Relaxed point defects in La2O3 (Ia-3)

Each is one defect in a periodic cell, named by the atoms that it adds and removes. Nearby atoms may have rearranged, and its site needn't be the most stable one. Unless it was free, the lattice is the bulk crystal's, which may come from another functional.

One interstitial F atom (FLa32O48, charge -1), loosely relaxed in r2SCAN:
81
Lattice="0 0 -11.3795 0 11.3795 0 11.3795 0 0" pbc="T T T"
La 0.083 0.09 -11.304
La 2.785 3.131 -11.318
O 4.24 1.482 -10.272
O 7.269 4.239 -10.231
O 1.582 7.165 -10.236
O 9.814 9.935 -10.22
F 1.52 1.52 -9.865
O 10.109 1.611 -9.905
O 1.112 4.239 -9.903
O 6.837 7.283 -9.925
O 4.522 9.808 -9.924
O 7.154 1.15 -9.803
O 4.213 4.523 -9.788
O 9.901 6.861 -9.813
O 1.473 10.108 -9.775
La 5.704 2.842 -8.881
La 11.366 8.529 -8.858
La 3.122 0.062 -8.598
La 2.502 5.702 -8.55
La 8.21 5.691 -8.545
La 8.853 11.378 -8.547
La 0.066 2.79 -8.258
La 5.674 8.553 -8.212
O 9.922 4.534 -7.294
O 4.228 6.861 -7.28
O 7.137 10.223 -7.279
O 4.52 1.597 -7.176
O 6.863 4.109 -7.155
O 1.48 1.114 -7.145
O 1.158 7.266 -7.146
O 10.203 9.789 -7.143
O 9.807 1.454 -6.863
O 1.601 4.213 -6.863
O 7.27 7.149 -6.854
O 4.095 9.923 -6.851
La 5.677 0.001 -5.705
La 2.84 2.502 -5.682
La 8.557 3.175 -5.715
La 5.682 5.685 -5.702
La 11.373 5.673 -5.706
La 2.845 8.209 -5.694
La 8.522 8.861 -5.699
La 11.375 11.378 -5.674
O 7.289 1.462 -4.551
O 4.107 4.228 -4.522
O 9.792 7.152 -4.543
O 1.577 9.895 -4.524
O 1.151 1.586 -4.224
O 10.219 4.102 -4.242
O 4.532 7.271 -4.231
O 6.841 9.793 -4.234
O 4.235 1.156 -4.116
O 7.148 4.53 -4.116
O 1.458 6.839 -4.101
O 9.903 10.198 -4.095
La 5.691 2.835 -3.18
La 0.001 8.54 -3.165
La 8.219 0.005 -2.852
La 8.861 5.689 -2.863
La 2.518 11.367 -2.857
La 3.171 5.672 -2.831
La 0 2.838 -2.526
La 5.692 8.525 -2.518
O 9.932 1.167 -1.574
O 1.455 4.523 -1.582
O 7.152 6.84 -1.591
O 4.24 10.206 -1.604
O 6.862 1.574 -1.485
O 4.534 4.092 -1.467
O 10.196 7.292 -1.478
O 1.168 9.81 -1.447
O 1.617 1.478 -1.276
O 9.781 4.241 -1.181
O 4.102 7.14 -1.167
O 7.297 9.907 -1.19
La 8.533 2.52 -0.012
La 0 5.704 -0.012
La 5.672 5.678 -0.008
La 8.533 8.221 -0.001
La 2.848 8.86 -0.006
La 5.706 11.367 -0.01

One interstitial F atom (FLa32O48, charge +1), loosely relaxed in r2SCAN:
81
Lattice="0 0 -11.3795 0 11.3795 0 11.3795 0 0" pbc="T T T"
La 2.875 3.161 -11.355
La 5.72 5.673 -11.364
La 8.559 8.185 -11.362
La 0.061 11.378 -11.359
La 5.746 11.359 -11.368
La 8.573 2.489 -11.346
La 0.037 5.672 -11.328
La 2.894 8.823 -11.344
O 4.147 1.445 -10.224
O 7.313 4.203 -10.208
O 1.631 7.123 -10.194
O 9.829 9.898 -10.229
O 10.259 1.54 -9.878
O 1.189 4.071 -9.864
O 6.878 7.256 -9.898
O 4.576 9.771 -9.909
O 7.198 1.119 -9.793
O 4.261 4.509 -9.776
O 9.953 6.838 -9.775
O 1.506 10.198 -9.777
La 5.738 2.834 -8.868
La 0.051 8.494 -8.864
La 8.876 11.29 -8.61
La 2.561 5.672 -8.509
La 8.236 5.676 -8.514
La 3.23 11.356 -8.539
La 5.724 8.517 -8.189
La 0.047 2.842 -8.143
O 1.538 1.119 -7.26
O 9.94 4.537 -7.252
O 7.192 10.202 -7.278
O 4.256 6.844 -7.25
O 10.256 9.748 -7.164
O 4.582 1.595 -7.142
O 6.843 4.118 -7.142
O 1.2 7.275 -7.126
O 9.705 1.366 -6.885
O 1.643 4.209 -6.821
O 7.306 7.14 -6.826
O 4.146 9.912 -6.83
O 10.522 1.991 -5.831
La 2.964 2.523 -5.744
La 0.031 5.69 -5.655
La 5.709 5.699 -5.673
La 2.897 8.187 -5.668
La 8.556 8.838 -5.676
La 0.103 11.185 -5.742
La 5.744 11.366 -5.678
La 8.502 3.264 -5.592
O 7.297 1.475 -4.508
O 4.127 4.208 -4.524
O 9.83 7.163 -4.499
O 1.658 9.927 -4.481
F 1.262 1.568 -4.184
O 4.56 7.267 -4.201
O 6.896 9.793 -4.217
O 4.233 1.156 -4.106
O 10.271 4.195 -4.116
O 7.166 4.545 -4.051
O 1.496 6.857 -4.074
O 9.99 10.211 -4.126
La 5.704 2.83 -3.139
La 0.038 8.517 -3.13
La 8.26 0.002 -2.848
La 3.202 5.681 -2.823
La 8.9 5.715 -2.802
La 2.62 11.311 -2.763
La 5.742 8.517 -2.501
La 11.354 2.892 -2.449
O 9.964 1.164 -1.564
O 1.477 4.515 -1.555
O 7.18 6.851 -1.553
O 4.273 10.195 -1.566
O 6.893 1.569 -1.451
O 4.543 4.088 -1.444
O 10.262 7.264 -1.429
O 1.227 9.78 -1.433
O 1.627 1.453 -1.194
O 7.33 9.911 -1.163
O 9.85 4.199 -1.123
O 4.142 7.133 -1.149

One interstitial F atom (FLa32O48, atomic moments summing to 0.9 μB), loosely relaxed in r2SCAN:
81
Lattice="0 0 -11.3795 0 11.3795 0 11.3795 0 0" pbc="T T T"
La 0.063 0.005 -11.37
La 8.576 2.489 -11.361
La 2.85 3.154 -11.36
La 5.71 5.663 -11.361
La 8.57 8.179 -11.36
La 5.724 11.362 -11.373
La 0.026 5.661 -11.336
La 2.883 8.817 -11.343
O 9.87 9.873 -10.263
O 4.13 1.443 -10.222
O 7.314 4.207 -10.221
O 1.619 7.122 -10.199
O 10.264 1.548 -9.934
O 1.173 4.07 -9.871
O 6.875 7.248 -9.898
O 4.568 9.764 -9.906
O 7.162 1.136 -9.822
O 4.252 4.506 -9.777
O 9.949 6.832 -9.771
O 1.508 10.194 -9.778
La 5.747 2.844 -8.868
La 0.042 8.507 -8.856
La 8.842 11.291 -8.622
La 2.543 5.66 -8.511
La 8.233 5.662 -8.51
La 3.215 11.352 -8.535
La 5.71 8.493 -8.19
La 11.371 2.799 -8.095
O 1.535 1.115 -7.254
O 7.159 10.169 -7.281
O 4.584 1.589 -7.155
O 9.947 4.556 -7.247
O 4.251 6.827 -7.243
O 10.247 9.764 -7.157
O 9.608 1.351 -7.056
O 6.861 4.102 -7.149
O 1.202 7.274 -7.127
O 1.655 4.208 -6.827
O 7.307 7.129 -6.826
O 4.141 9.905 -6.834
La 2.965 2.517 -5.752
La 0.035 5.689 -5.654
La 5.734 5.668 -5.673
La 2.883 8.198 -5.667
La 8.561 8.846 -5.688
La 11.371 11.322 -5.727
La 5.75 11.364 -5.685
La 8.607 3.172 -5.61
O 10.763 2.204 -5.469
O 7.302 1.45 -4.497
O 4.135 4.198 -4.529
O 9.835 7.191 -4.516
O 1.629 9.948 -4.489
O 4.562 7.258 -4.204
O 6.885 9.778 -4.216
O 4.27 1.138 -4.113
F 1.418 1.579 -4.098
O 10.277 4.305 -4.064
O 7.179 4.525 -4.056
O 1.504 6.862 -4.078
O 9.956 10.213 -4.103
La 5.726 2.827 -3.151
La 0.04 8.537 -3.151
La 3.207 5.671 -2.83
La 8.893 5.729 -2.815
La 2.635 11.292 -2.773
La 8.243 11.368 -2.837
La 11.342 2.885 -2.502
La 5.736 8.503 -2.502
O 9.962 1.166 -1.594
O 1.469 4.508 -1.573
O 4.28 10.171 -1.563
O 6.883 1.563 -1.452
O 7.163 6.849 -1.544
O 4.541 4.081 -1.447
O 10.259 7.272 -1.436
O 1.236 9.771 -1.44
O 1.629 1.443 -1.194
O 9.84 4.196 -1.134
O 4.13 7.122 -1.148
O 7.317 9.902 -1.146
